Relaxed surfaces of Ca4Te3S (R3m)

Miller indices refer to the conventional cell with roughly a = 4.8 Å, c = 48.4 Å. A slab's termination, or an adsorbate's site, needn't be the most stable one. Unless it was free, the lattice is the bulk crystal's, which may come from another functional.

A (11-20) slab (20 Ca, 5 S and 15 Te atoms), relaxed in r2SCAN:
40
Lattice="8.3543 0 0 2.7848 16.1111 0 0 0 24.6667" pbc="T T F"
Te 5.537 4.387 7.201
Te 8.474 8.712 7.173
Te 2.887 12.938 7.298
Ca 8.588 11.662 7.642
Ca 2.764 3.397 7.724
Ca 5.884 7.334 7.66
S 2.456 0.855 8.152
Ca 2.898 15.774 8.275
Ca 6.769 3.476 9.824
Ca 1.397 7.825 9.773
Te 4.298 8.792 9.795
Ca 4.218 11.88 9.799
Te 7.037 13.051 9.837
Te 1.171 4.781 9.888
Ca 4.079 0.019 10.111
S 6.793 0.766 10.121
Ca 8.295 0.098 12.333
S 2.634 0.84 12.333
Ca 2.571 3.562 12.333
Te 5.423 4.638 12.333
Ca 5.621 7.714 12.333
Te 8.442 8.921 12.333
Ca 8.431 11.989 12.333
Te 2.932 13.118 12.333
S 6.793 0.766 14.546
Ca 4.079 0.019 14.556
Ca 6.769 3.476 14.842
Te 1.171 4.781 14.778
Te 7.037 13.051 14.83
Ca 1.397 7.825 14.894
Te 4.298 8.792 14.872
Ca 4.218 11.88 14.868
Ca 2.898 15.774 16.391
S 2.456 0.855 16.514
Ca 2.764 3.397 16.942
Ca 5.884 7.334 17.007
Ca 8.588 11.662 17.025
Te 2.887 12.938 17.369
Te 5.537 4.387 17.466
Te 8.474 8.712 17.494

A (1 0 -1 16) slab (20 Ca, 5 S and 15 Te atoms), relaxed in r2SCAN with the first 8 atoms held:
40
Lattice="4.8233 0 0 0 27.4932 0 0 0 25.332" pbc="T T F"
Te 2.412 1.598 12.428
Ca 0 6.769 12.406
Te 2.412 22.086 12.61
Ca 0 27.269 12.572
S 2.412 8.298 12.667
Te 2.412 15.081 12.793
Ca 0 20.262 12.756
Ca 0 13.266 12.926
Te 2.412 22.186 7.519
Te 2.412 15.136 7.59
Te 2.412 7.916 7.769
Ca 0 6.234 7.99
Ca 0 20.544 7.981
S 2.412 2.231 8.088
Ca 0 13.504 8.106
Ca 0 1.045 8.434
Te 0 25.818 9.892
Ca 2.412 23.897 9.996
Ca 2.412 16.694 10.189
Te 0 18.55 10.247
Ca 2.412 3.74 10.28
Ca 2.412 9.646 10.296
S 0 5 10.361
Te 0 11.507 10.374
Ca 2.412 10.115 14.717
S 0 11.387 14.815
Te 0 5.188 15.041
Ca 2.412 3.295 15.068
Te 0 25.614 15.128
Ca 2.412 23.758 15.193
Te 0 18.366 15.333
Ca 2.412 16.384 15.545
Ca 0 12.904 17.05
Ca 0 7.399 17.14
S 2.412 14.156 17.058
Ca 0 20.603 17.348
Ca 0 0.143 17.366
Te 2.412 9.076 17.621
Te 2.412 1.814 17.712
Te 2.412 22.257 17.82

A (10-17) slab (24 Ca, 6 S and 18 Te atoms), relaxed in r2SCAN with the first 18 atoms held:
48
Lattice="9.6467 0 0 -2.4117 18.8299 0 0 0 25.742" pbc="T T F"
Te 2.412 9.7 11.084
Te 7.235 9.7 11.084
Ca 2.412 3.616 11.51
Ca 7.235 3.616 11.51
Ca 0 -0.001 12.071
Ca 4.823 -0.001 12.071
Te 0 5.34 12.094
Te 4.823 5.34 12.094
S 2.412 1.305 12.908
S 7.235 1.305 12.908
Ca 0 14.487 13.07
Ca 4.823 14.487 13.07
Te 2.412 16.22 13.649
Te 7.235 16.22 13.649
Ca 2.412 10.125 14.081
Ca 7.235 10.125 14.081
Te 0 11.862 14.658
Te 4.823 11.862 14.658
Te 0.004 10.436 7.764
Ca 5.194 1.46 8.138
Ca 9.317 1.525 8.187
Te 7.22 3.548 8.345
Te 2.445 2.114 8.672
Ca 1.995 12.136 9.316
Ca 7.647 12.127 9.308
Ca 0.005 17.445 9.331
S 2.684 17.973 9.431
S 6.978 18.005 9.423
Ca 4.843 16.427 9.755
Te -0.008 14.45 9.946
Ca -0.007 8.24 10.049
Te 4.823 13.481 9.979
Ca 4.83 8.017 10.826
Ca 4.728 5.835 15.228
Ca 0.077 5.872 15.156
Ca 2.388 2.079 15.669
Ca 7.259 2.157 15.652
S 4.798 3.331 15.76
S 0.027 3.391 15.802
Te 7.214 7.666 15.872
Te 2.415 7.96 16.262
Ca 2.445 17.213 16.591
Ca 7.213 17.017 16.667
Ca -0.327 9.781 17.147
Ca 5.147 9.807 17.147
Te -0.03 18.431 17.492
Te 4.869 18.527 17.498
Te 7.244 11.121 18.621
